Relaxed structures from a DFT study of a Ge dangling bond (backed by two O and one Ge) near the interface of GeO2 on Ge(001) (model 2)

They can include metastable forms and reference structures, such as a clean host or a free molecule. Learned potentials proposed many of the starting structures, and made any amorphous part.

A reaction's end (Ge124H5O65, net moment 1 μB), relaxed in r2SCAN:
194
Lattice="11.3532 0 0 0 11.3532 0 -0.3471 0.6245 28.2975" pbc="T T T"
O 11.112 2.534 0.054
Ge 4.547 4.376 0.141
O 6.199 8.199 0.11
Ge 7.642 1.686 0.178
O 0.656 8.412 0.159
O 3.969 9.801 0.302
O 9.861 10.19 0.861
O 9.54 4.521 1.019
Ge 5.195 8.99 1.324
Ge 2.888 5.741 1.445
Ge 5.855 2.851 1.536
Ge 11.066 9.035 1.531
Ge 8.392 5.733 1.636
Ge 8.712 11.363 1.627
Ge 2.241 0.768 1.742
Ge 0.378 2.458 1.728
Ge 1.364 4.423 2.843
Ge 4.122 7.312 2.848
Ge 9.807 7.328 2.839
Ge 6.907 10.165 2.801
Ge 4.191 1.654 2.942
Ge 1.29 10.238 2.996
Ge 9.929 1.521 3.112
Ge 6.971 4.393 3.069
Ge 11.252 5.868 4.234
Ge 5.575 0.189 4.334
Ge 5.545 5.92 4.349
Ge 2.716 8.713 4.303
Ge 8.318 8.694 4.256
Ge 8.46 3.003 4.411
Ge 2.802 3.113 4.363
Ge 11.266 0.141 4.561
Ge 1.291 7.279 5.719
Ge 4.165 10.105 5.747
Ge 1.395 1.642 5.797
Ge 6.99 1.595 5.783
Ge 4.153 4.51 5.811
Ge 9.891 4.456 5.754
Ge 7.002 7.288 5.766
Ge 9.744 10.06 5.785
Ge 2.775 0.19 7.184
Ge 8.392 0.165 7.204
Ge -0.052 3.042 7.195
Ge 5.581 3.049 7.18
Ge 2.708 5.896 7.198
Ge 8.439 5.857 7.158
Ge 5.579 8.699 7.184
Ge 11.204 8.659 7.168
Ge 1.299 10.12 8.547
Ge 4.172 1.617 8.608
Ge 9.852 1.595 8.584
Ge 1.329 4.452 8.643
Ge 7.014 4.451 8.591
Ge 9.834 7.242 8.624
Ge 4.16 7.284 8.608
Ge 6.987 10.116 8.628
Ge 8.434 3.023 9.987
Ge 5.58 5.845 10.029
Ge 2.72 8.719 9.966
Ge 8.401 8.662 10.02
Ge -0.082 11.531 10.018
Ge 5.588 11.567 10.02
Ge 2.754 3.022 10.051
Ge -0.102 5.843 10.057
Ge 7.005 1.649 11.427
Ge 1.35 7.291 11.409
Ge 4.139 10.135 11.371
Ge 9.845 10.072 11.408
Ge 1.331 1.599 11.473
Ge 4.181 4.427 11.491
Ge 9.825 4.403 11.455
Ge 6.979 7.263 11.471
Ge 8.389 11.502 12.749
Ge -0.077 8.656 12.837
Ge 5.497 8.711 12.805
Ge -0.101 3.014 12.897
Ge 5.614 3.026 12.942
Ge 8.401 5.809 12.875
Ge 2.762 5.902 12.853
Ge 2.8 11.53 12.852
Ge 9.784 1.499 14.195
Ge 1.401 10.051 14.213
Ge 6.93 10.143 14.156
Ge 4.232 1.528 14.341
Ge 1.34 4.508 14.265
Ge 9.911 7.171 14.252
Ge 4.131 7.33 14.331
Ge 7.012 4.457 14.42
Ge 8.265 8.546 15.378
Ge -0.005 11.509 15.505
Ge 2.818 3.091 15.558
Ge 8.414 2.887 15.658
Ge -0.093 5.819 15.826
Ge 5.855 6.272 15.752
Ge 2.695 8.687 15.809
Ge 5.641 11.418 15.816
O 7.105 7.455 16.16
H 3.666 3.951 16.503
Ge 1.244 1.768 16.793
O 8.858 9.421 16.78
Ge 10.126 3.955 16.996
Ge 7.05 1.567 17.171
Ge 10.423 10.082 17.227
Ge 1.077 7.449 17.291
Ge 4.075 10.097 17.269
O 5.204 6.142 17.406
O 0.074 2.883 17.57
O 0.009 8.736 17.894
O 5.906 2.634 18.032
Ge 2.652 0.55 18.361
O 9.216 4.194 18.499
O 4.579 8.87 18.475
O 9.995 11.193 18.52
Ge 5.295 7.29 18.743
O 1.685 6.632 18.753
Ge 8.322 11.681 18.846
O 7.282 10.272 18.884
O 3.371 1.989 19.134
Ge 5.045 2.314 19.538
O 6.847 7.617 19.5
O 1.583 11.035 19.47
O 4.381 6.41 19.962
Ge 9.849 4.226 20.12
O 5.613 0.839 20.244
Ge 7.197 9.177 20.234
O 10.787 5.701 20.26
Ge 1.182 5.886 20.26
O 8.461 0.965 20.495
O 10.819 2.807 20.534
O 5.258 3.701 20.538
O 1.868 4.26 20.461
H 9.36 1.304 20.648
O 8.83 9.047 20.919
O 8.454 4.032 21.13
Ge 5.029 5.293 21.14
Ge 1.204 11.252 21.15
Ge 0.988 3.044 21.387
O 10.833 11.058 21.399
O 6.158 9.79 21.473
O 1.739 1.498 21.626
O 1.566 6.847 21.671
O 6.5 5.895 21.868
Ge 5.913 11.621 21.913
O 1.94 9.933 21.977
Ge 9.783 9.882 22.086
O 3.849 5.307 22.432
O 4.03 8.197 22.387
Ge 7.862 4.988 22.454
O 5.977 1.962 22.737
Ge 2.991 6.803 22.689
O 4.338 11.258 22.684
H 7.918 11.31 22.705
Ge 3.46 9.797 22.821
O 9.223 6.009 22.857
O 0.602 3.683 22.965
O 10.373 8.686 23.179
O 8.735 10.976 23.219
Ge 9.346 7.421 23.848
O 7.471 4.087 23.889
O 7.709 8.05 23.999
Ge 6.593 2.606 24.197
O 0.653 11.072 24.176
H 1.381 10.437 24.34
O 2.663 6.873 24.414
O 2.959 9.691 24.535
Ge 0.97 3.338 24.632
O 2.626 2.79 24.768
O 7.806 1.592 25.015
Ge 8.397 11.327 25.037
O 10.238 7.124 25.298
O -0.087 2.156 25.38
O 5.425 3.043 25.436
O 0.701 4.862 25.402
Ge 3.344 8.187 25.363
O 5.105 8.163 25.381
Ge 6.802 8.531 25.418
O 7.118 10.271 25.561
Ge 0.155 11.8 25.669
Ge 3.811 2.837 26.045
O 9.854 11.187 25.959
Ge 10.767 5.724 26.181
O 9.364 4.728 26.519
O 7.53 7.605 26.705
O 2.522 8.156 26.888
O 3.828 1.339 26.97
O 1.255 11.373 26.96
O 3.375 4.165 27.108
H 6.657 1.78 27.206
O 5.316 6.125 27.64
O 0.136 6.387 27.617
Ge 2.664 11.808 27.965
Ge 9.164 3.888 28.052
Ge 6.593 7.24 28.149
Ge 1.307 7.624 28.067

A reaction's end (Ge124H5O65, net moment 1 μB), relaxed in r2SCAN:
194
Lattice="11.3532 0 0 0 11.3532 0 -0.3471 0.6245 28.2975" pbc="T T T"
O 11.12 2.548 0.052
Ge 4.576 4.346 0.092
O 6.194 8.187 0.067
Ge 7.64 1.697 0.194
O 0.667 8.414 0.153
O 3.967 9.777 0.319
O 9.874 10.198 0.858
O 9.554 4.545 1.003
Ge 5.22 8.972 1.316
Ge 2.914 5.719 1.421
Ge 5.86 2.859 1.546
Ge 11.077 9.044 1.528
Ge 8.403 5.744 1.643
Ge 8.72 11.364 1.623
Ge 2.246 0.781 1.748
Ge 0.385 2.468 1.728
Ge 1.375 4.434 2.838
Ge 4.137 7.305 2.838
Ge 9.816 7.345 2.842
Ge 6.916 10.169 2.797
Ge 4.194 1.668 2.949
Ge 1.298 10.248 2.999
Ge 9.934 1.531 3.11
Ge 6.976 4.408 3.074
Ge 11.259 5.881 4.229
Ge 5.58 0.197 4.328
Ge 2.727 8.718 4.292
Ge 8.324 8.708 4.259
Ge 8.466 3.015 4.41
Ge 2.803 3.128 4.367
Ge 5.551 5.93 4.355
Ge 11.269 0.153 4.561
Ge 1.295 7.295 5.715
Ge 4.168 10.122 5.744
Ge 6.991 1.612 5.78
Ge 1.391 1.659 5.799
Ge 4.153 4.527 5.816
Ge 9.895 4.477 5.754
Ge 7.004 7.308 5.771
Ge 9.744 10.079 5.79
Ge 2.773 0.203 7.182
Ge 8.386 0.187 7.206
Ge -0.058 3.061 7.193
Ge 5.579 3.063 7.18
Ge 2.705 5.916 7.198
Ge 8.436 5.873 7.157
Ge 5.573 8.719 7.181
Ge 11.204 8.672 7.163
Ge 1.29 10.14 8.547
Ge 4.164 1.637 8.613
Ge 9.842 1.624 8.588
Ge 1.324 4.472 8.644
Ge 7.005 4.476 8.593
Ge 4.152 7.313 8.608
Ge 9.83 7.262 8.628
Ge 6.977 10.139 8.631
Ge 5.574 0.233 10.025
Ge 8.418 3.05 9.99
Ge 5.563 5.868 10.026
Ge 2.704 8.738 9.967
Ge 8.389 8.682 10.02
Ge -0.101 11.55 10.014
Ge 2.741 3.042 10.055
Ge -0.109 5.859 10.061
Ge 6.985 1.682 11.43
Ge 1.336 7.313 11.419
Ge 9.829 10.098 11.416
Ge 4.117 10.156 11.377
Ge 1.309 1.618 11.474
Ge 9.807 4.431 11.465
Ge 4.162 4.461 11.496
Ge 6.96 7.291 11.474
Ge 8.353 11.52 12.745
Ge -0.098 8.68 12.842
Ge 5.463 8.722 12.813
Ge -0.13 3.026 12.9
Ge 5.585 3.056 12.938
Ge 8.383 5.849 12.881
Ge 2.74 5.921 12.866
Ge 2.769 11.546 12.855
Ge 9.752 1.503 14.198
Ge 1.384 10.064 14.23
Ge 6.888 10.175 14.157
Ge 4.187 1.565 14.335
Ge 1.299 4.53 14.267
Ge 9.878 7.224 14.272
Ge 6.977 4.505 14.415
Ge 4.109 7.346 14.364
Ge 8.227 8.604 15.397
Ge -0.024 11.525 15.515
Ge 8.38 2.929 15.629
Ge 2.778 3.119 15.562
Ge -0.138 5.84 15.818
Ge 5.849 6.317 15.796
Ge 2.66 8.691 15.833
Ge 5.522 11.398 15.807
O 7.088 7.515 16.216
H 3.622 3.971 16.521
Ge 1.199 1.806 16.794
O 8.801 9.546 16.784
Ge 10.075 3.99 16.988
Ge 6.92 1.636 17.071
Ge 10.419 10.086 17.243
Ge 1.042 7.438 17.303
Ge 4.027 10.065 17.343
O 5.251 6.167 17.479
O 0.017 2.914 17.567
O -0.074 8.694 17.912
O 5.894 2.717 18.078
Ge 2.557 0.522 18.356
O 9.188 4.192 18.528
O 4.519 8.857 18.598
O 9.937 11.171 18.573
Ge 8.259 11.674 18.67
O 1.676 6.616 18.766
Ge 5.283 7.3 18.825
O 7.226 10.308 18.985
O 3.318 1.933 19.181
Ge 4.97 2.329 19.516
O 1.472 11.051 19.491
O 6.79 7.671 19.674
O 4.399 6.317 19.998
Ge 9.929 4.162 20.097
O 5.692 0.875 20.177
O 10.815 5.651 20.307
Ge 1.213 5.868 20.276
Ge 7.268 9.212 20.334
O 8.598 1.053 20.455
O 10.934 2.767 20.472
O 1.938 4.261 20.529
H 9.53 0.828 20.742
H 8.383 1.973 20.745
O 5.157 3.551 20.729
O 8.878 9.101 20.973
O 8.557 3.793 21.148
Ge 5.049 5.223 21.187
Ge 1.097 11.268 21.171
Ge 1.038 3.033 21.424
O 10.719 11.115 21.439
O 1.745 1.466 21.674
O 1.601 6.835 21.675
O 6.353 9.944 21.654
O 6.607 5.738 21.776
Ge 5.719 11.562 21.791
O 1.795 9.921 22.002
O 3.998 8.266 22.319
Ge 9.733 9.907 22.276
Ge 7.917 4.811 22.437
O 3.939 5.353 22.527
O 4.164 11.293 22.521
O 6.504 1.438 22.731
Ge 3.023 6.827 22.689
Ge 3.325 9.804 22.817
O 9.246 5.843 22.875
O 0.569 3.644 22.987
O 10.413 8.542 23.102
O 8.781 10.931 23.322
O 7.446 3.86 23.8
Ge 9.371 7.313 23.809
O 7.729 7.928 23.966
Ge 6.705 2.34 24.211
O 0.582 11.006 24.216
O 2.645 6.941 24.392
H 1.312 10.383 24.387
O 2.993 9.73 24.55
Ge 0.923 3.268 24.66
O 2.558 2.662 24.777
Ge 8.465 11.199 25.027
O 5.316 2.801 25.132
O 7.852 1.477 25.195
O 10.269 7.054 25.258
O 5.125 8.112 25.295
O -0.156 2.095 25.38
O 0.725 4.795 25.442
Ge 3.376 8.204 25.374
Ge 6.835 8.459 25.389
O 7.139 10.181 25.555
Ge 0.114 11.746 25.725
Ge 3.806 2.734 25.993
O 9.857 11.106 26.082
Ge 10.79 5.688 26.194
O 9.374 4.707 26.513
O 7.543 7.535 26.685
O 2.546 8.172 26.886
O 3.862 1.292 26.986
O 3.503 4.142 26.985
O 1.295 11.357 26.951
H 6.623 1.838 27.219
O 5.341 6.113 27.617
O 0.16 6.394 27.602
Ge 2.677 11.789 27.99
Ge 9.164 3.888 28.062
Ge 6.609 7.23 28.147
Ge 1.325 7.632 28.073

A reaction's end (Ge124H5O65, net moment 1 μB), relaxed in r2SCAN:
194
Lattice="11.3532 0 0 0 11.3532 0 -0.3471 0.6245 28.2975" pbc="T T T"
O 11.097 2.52 0.052
Ge 4.548 4.332 0.104
O 6.201 8.173 0.121
Ge 7.625 1.68 0.162
O 0.618 8.354 0.151
O 3.982 9.792 0.31
O 9.833 10.161 0.864
O 9.527 4.507 1.01
Ge 5.193 8.962 1.331
Ge 2.878 5.689 1.44
Ge 5.84 2.83 1.536
Ge 11.046 9.009 1.52
Ge 8.379 5.713 1.64
Ge 8.685 11.344 1.606
Ge 2.231 0.763 1.746
Ge 0.353 2.442 1.727
Ge 1.34 4.401 2.848
Ge 4.099 7.284 2.837
Ge 9.785 7.314 2.841
Ge 6.886 10.153 2.8
Ge 4.169 1.649 2.951
Ge 1.268 10.223 2.98
Ge 9.896 1.503 3.099
Ge 6.946 4.382 3.067
Ge 11.227 5.855 4.231
Ge 5.546 0.175 4.33
Ge 5.519 5.906 4.348
Ge 2.688 8.693 4.287
Ge 8.294 8.683 4.254
Ge 8.429 2.987 4.404
Ge 2.773 3.099 4.372
Ge 11.236 0.124 4.547
Ge 9.855 4.447 5.746
Ge 1.259 7.271 5.712
Ge 4.128 10.093 5.736
Ge 1.355 1.627 5.791
Ge 6.951 1.588 5.775
Ge 4.119 4.504 5.811
Ge 6.97 7.283 5.763
Ge 9.713 10.053 5.784
Ge 2.735 0.177 7.177
Ge 8.347 0.162 7.193
Ge 5.544 3.041 7.177
Ge 11.259 3.033 7.186
Ge 2.67 5.892 7.194
Ge 8.403 5.851 7.153
Ge 11.172 8.65 7.163
Ge 5.54 8.694 7.176
Ge 1.259 10.114 8.547
Ge 4.125 1.613 8.6
Ge 9.794 1.6 8.571
Ge 1.282 4.449 8.633
Ge 6.971 4.451 8.585
Ge 9.794 7.24 8.62
Ge 4.118 7.284 8.6
Ge 6.939 10.119 8.621
Ge 2.702 3.018 10.038
Ge 8.384 3.03 9.987
Ge 5.535 5.848 10.016
Ge 2.682 8.713 9.967
Ge 8.354 8.667 10.006
Ge 11.205 11.529 9.991
Ge 5.535 11.567 10.018
Ge 11.205 5.836 10.056
Ge 1.249 1.6 11.438
Ge 6.943 1.661 11.421
Ge 1.304 7.288 11.405
Ge 4.094 10.131 11.38
Ge 9.787 10.083 11.4
Ge 4.126 4.435 11.471
Ge 9.767 4.414 11.465
Ge 6.934 7.272 11.454
Ge 8.333 11.523 12.743
Ge -0.133 8.66 12.818
Ge 5.476 8.714 12.812
Ge 2.691 11.52 12.809
Ge 11.193 3.011 12.892
Ge 5.551 3.05 12.93
Ge 8.346 5.84 12.88
Ge 2.716 5.9 12.851
Ge 9.712 1.517 14.204
Ge 1.316 10.048 14.215
Ge 6.9 10.164 14.171
Ge 4.093 1.558 14.253
Ge 1.273 4.511 14.254
Ge 9.856 7.214 14.26
Ge 4.091 7.336 14.322
Ge 6.945 4.49 14.416
Ge 8.256 8.606 15.453
Ge -0.131 11.462 15.522
Ge 2.707 3.066 15.555
Ge 8.31 2.898 15.656
Ge 5.432 11.408 15.683
Ge -0.157 5.824 15.806
Ge 5.813 6.314 15.77
Ge 2.625 8.659 15.783
O 7.066 7.5 16.145
H 3.581 3.903 16.498
Ge 1.113 1.741 16.779
Ge 6.865 1.482 17.02
Ge 10.024 3.997 16.986
O 8.843 9.319 16.959
Ge 3.943 10.133 17.214
Ge 1.076 7.387 17.296
Ge 10.411 10.027 17.325
O -0.058 2.87 17.516
O 5.226 6.255 17.459
O 0.064 8.701 17.923
O 5.956 2.619 18.068
Ge 2.551 0.567 18.344
O 4.579 9.01 18.456
H 8.714 1.936 18.643
O 9.276 4.362 18.557
O 1.741 6.561 18.733
Ge 5.36 7.465 18.743
O 10.249 11.1 18.711
O 3.295 2.094 18.936
O 7.482 10.748 18.962
Ge 8.793 0.555 19.258
O 6.9 7.961 19.435
Ge 4.931 2.372 19.47
O 1.739 10.967 19.575
O 4.539 6.54 20
Ge 10.026 4.212 20.124
Ge 7.357 9.476 20.18
O 5.31 0.865 20.256
Ge 1.319 5.901 20.309
O 11.054 2.798 20.354
O 10.928 5.69 20.392
O 5.181 3.686 20.561
O 2.043 4.304 20.601
O 8.926 9.226 20.902
O 8.521 0.748 20.987
Ge 5.171 5.335 21.095
O 8.741 3.823 21.248
Ge 1.285 11.254 21.232
H 8.837 1.587 21.351
Ge 1.11 3.026 21.388
O 6.366 10.047 21.52
O 10.945 11.101 21.529
O 1.919 1.505 21.599
O 6.772 5.791 21.607
O 1.792 6.934 21.635
Ge 5.798 11.669 21.832
O 2.068 9.99 22.102
Ge 9.759 10.031 22.226
Ge 8.004 4.88 22.434
O 4.115 5.435 22.481
O 4.194 8.323 22.488
O 6.52 1.676 22.645
Ge 3.18 6.889 22.703
O 0.513 3.539 22.946
O 9.298 5.926 22.934
O 4.485 11.304 22.939
Ge 3.534 9.864 23.005
O 10.389 8.637 23.083
O 8.795 10.951 23.366
O 7.42 4.004 23.815
Ge 9.378 7.422 23.819
O 7.715 7.979 24.003
Ge 6.722 2.45 24.192
O 0.667 11.072 24.263
O 2.743 6.91 24.403
H 1.365 10.416 24.446
Ge 0.926 3.297 24.625
O 2.591 2.763 24.72
O 3.02 9.715 24.693
Ge 8.475 11.253 25.047
O 7.85 1.537 25.165
O 5.357 2.859 25.19
O 0.668 4.862 25.312
O 10.245 7.145 25.299
O 5.159 8.126 25.438
Ge 3.407 8.164 25.442
Ge 6.864 8.505 25.443
O -0.088 2.146 25.462
O 7.177 10.224 25.635
Ge 0.135 11.783 25.757
Ge 3.807 2.77 25.966
Ge 10.757 5.718 26.143
O 9.865 11.187 26.111
O 9.362 4.711 26.496
O 7.565 7.554 26.733
O 3.825 1.311 26.945
O 2.559 8.076 26.946
O 3.462 4.143 27.005
O 1.256 11.345 27.029
H 6.596 1.803 27.201
O 5.322 6.1 27.646
O 0.155 6.32 27.593
Ge 9.156 3.881 28.034
Ge 2.68 11.8 27.981
Ge 1.287 7.573 28.082
Ge 6.597 7.217 28.156

A reaction's end (Ge124H5O65, net moment 1 μB), relaxed in r2SCAN:
194
Lattice="11.3532 0 0 0 11.3532 0 -0.3471 0.6245 28.2975" pbc="T T T"
O 11.113 2.521 0.079
Ge 4.565 4.327 0.119
O 6.206 8.179 0.099
Ge 7.639 1.679 0.18
O 0.696 8.422 0.178
O 3.98 9.792 0.311
O 9.871 10.18 0.868
O 9.541 4.513 1.015
Ge 5.209 8.972 1.318
Ge 2.902 5.713 1.419
Ge 11.079 9.03 1.536
Ge 5.865 2.836 1.553
Ge 8.397 5.723 1.643
Ge 8.715 11.351 1.619
Ge 2.254 0.76 1.728
Ge 0.383 2.447 1.746
Ge 1.371 4.42 2.84
Ge 4.129 7.291 2.835
Ge 9.815 7.32 2.839
Ge 6.912 10.154 2.8
Ge 4.192 1.643 2.948
Ge 1.3 10.237 2.995
Ge 9.926 1.508 3.116
Ge 6.976 4.388 3.078
Ge 11.258 5.862 4.234
Ge 5.577 0.178 4.335
Ge 2.722 8.7 4.292
Ge 8.325 8.687 4.256
Ge 8.461 2.994 4.416
Ge 2.805 3.109 4.364
Ge 5.548 5.915 4.353
Ge 11.27 0.135 4.563
Ge 1.294 7.276 5.718
Ge 4.165 10.095 5.745
Ge 1.393 1.641 5.798
Ge 6.988 1.59 5.786
Ge 4.154 4.506 5.814
Ge 9.893 4.452 5.754
Ge 7.004 7.286 5.769
Ge 9.748 10.056 5.789
Ge 2.773 0.185 7.183
Ge 8.391 0.163 7.206
Ge -0.054 3.041 7.198
Ge 5.581 3.046 7.184
Ge 2.708 5.895 7.2
Ge 8.439 5.854 7.159
Ge 5.579 8.697 7.186
Ge 11.207 8.656 7.171
Ge 4.167 1.616 8.609
Ge 9.846 1.598 8.587
Ge 1.325 4.454 8.645
Ge 7.011 4.453 8.595
Ge 9.832 7.242 8.626
Ge 4.157 7.285 8.611
Ge 1.297 10.121 8.554
Ge 6.983 10.118 8.63
Ge 8.427 3.026 9.994
Ge 5.577 5.849 10.033
Ge 2.72 8.721 9.974
Ge 8.396 8.664 10.019
Ge -0.09 11.535 10.02
Ge 5.581 11.569 10.024
Ge 2.748 3.023 10.05
Ge -0.106 5.845 10.062
Ge 6.993 1.653 11.432
Ge 1.346 7.294 11.414
Ge 4.135 10.14 11.383
Ge 9.834 10.077 11.41
Ge 1.321 1.605 11.475
Ge 4.174 4.43 11.49
Ge 9.816 4.412 11.461
Ge 6.97 7.276 11.475
Ge -0.082 8.667 12.836
Ge 5.497 8.723 12.825
Ge 8.373 11.504 12.754
Ge -0.11 3.022 12.899
Ge 5.601 3.034 12.948
Ge 8.39 5.825 12.877
Ge 2.759 5.904 12.858
Ge 2.788 11.537 12.857
Ge 9.77 1.504 14.186
Ge 9.897 7.195 14.248
Ge 1.386 10.064 14.221
Ge 6.919 10.165 14.192
Ge 4.211 1.542 14.35
Ge 1.331 4.515 14.268
Ge 4.121 7.34 14.341
Ge 6.992 4.475 14.419
Ge 8.261 8.562 15.406
Ge -0.042 11.504 15.511
Ge 8.393 2.894 15.638
Ge 2.787 3.087 15.576
Ge -0.105 5.842 15.807
Ge 5.842 6.288 15.77
Ge 2.676 8.692 15.814
Ge 5.603 11.437 15.847
O 7.103 7.459 16.166
H 3.631 3.947 16.525
Ge 1.197 1.769 16.809
Ge 10.11 3.977 16.947
O 8.836 9.377 16.853
Ge 7.026 1.606 17.192
Ge 1.053 7.465 17.287
Ge 4.023 10.113 17.294
Ge 10.389 10.09 17.252
O 5.206 6.191 17.438
O 0.044 2.911 17.566
O 0.014 8.765 17.909
O 5.879 2.726 18.023
Ge 2.573 0.549 18.408
O 9.188 4.252 18.431
O 4.579 8.919 18.522
O 10.027 11.289 18.485
O 1.682 6.635 18.733
Ge 5.286 7.332 18.779
Ge 8.424 0.513 19.012
O 7.425 10.38 19.001
O 3.336 1.983 19.172
Ge 4.999 2.379 19.498
O 1.549 11.031 19.543
O 6.806 7.689 19.59
O 4.401 6.38 19.969
O 5.681 0.899 20.143
Ge 9.801 4.288 20.057
O 10.731 5.766 20.205
Ge 1.13 5.905 20.233
Ge 7.296 9.22 20.279
O 1.794 4.274 20.445
O 10.735 2.893 20.581
O 5.186 3.627 20.687
O 8.332 4.117 20.97
O 8.84 8.947 21.024
Ge 4.99 5.279 21.188
Ge 1.016 11.279 21.187
Ge 0.906 3.1 21.436
O 10.65 11.048 21.392
O 1.592 1.519 21.641
O 1.506 6.881 21.633
O 6.305 9.932 21.563
Ge 5.681 11.548 21.738
O 6.429 5.838 22.009
O 1.718 9.94 22.042
H 9.671 1.722 22.347
O 3.929 8.264 22.286
Ge 9.701 9.856 22.252
Ge 7.84 4.921 22.429
O 3.77 5.339 22.432
O 4.104 11.29 22.425
O 6.43 1.402 22.733
Ge 2.923 6.844 22.653
Ge 3.277 9.811 22.783
O 9.223 5.859 22.921
O 0.704 3.828 23.007
O 10.421 8.553 23.153
O 9.921 1.872 23.265
O 8.613 10.752 23.288
H 9.428 2.655 23.539
O 7.584 3.763 23.711
Ge 9.364 7.334 23.844
O 7.704 7.898 23.997
Ge 6.689 2.336 24.175
O 0.661 11.166 24.179
O 2.617 6.966 24.372
H 1.357 10.512 24.37
O 3.015 9.756 24.534
O 2.638 2.751 24.724
Ge 0.998 3.357 24.664
Ge 8.47 11.207 24.97
O 5.369 2.912 25.148
O 7.761 1.439 25.208
O 10.241 7.074 25.31
O 5.121 8.127 25.342
Ge 3.371 8.221 25.348
Ge 6.839 8.47 25.413
O 0.776 4.878 25.468
O 0.015 2.233 25.578
O 7.208 10.165 25.638
Ge 0.146 11.845 25.696
Ge 3.842 2.762 25.975
O 9.887 11.195 26.002
Ge 10.798 5.704 26.211
O 9.4 4.684 26.516
O 7.527 7.506 26.701
O 3.87 1.296 26.944
O 2.536 8.17 26.867
O 1.298 11.332 26.931
O 3.494 4.124 27.022
H 6.618 1.805 27.215
O 0.127 6.409 27.647
O 5.323 6.102 27.655
Ge 2.68 11.789 27.944
Ge 9.17 3.869 28.058
Ge 1.329 7.632 28.058
Ge 6.6 7.217 28.157
